Relaxed crystal structures

LiInTe2 (I-42d), no spin, relaxed in r2SCAN+rVV10:
{"group": "I-42d", "cell": {"a": 6.444, "c": 12.585}, "sites": [["Li", "4a", 0, 0, 0], ["In", "4b", 0, 0, 0.5], ["Te", "8d", 0.2423, 0.25, 0.125]]}

Li2Te (Fm-3m), no spin, relaxed in r2SCAN+rVV10:
{"group": "Fm-3m", "cell": {"a": 6.481}, "sites": [["Te", "4a", 0, 0, 0], ["Li", "8c", 0.25, 0.25, 0.25]]}
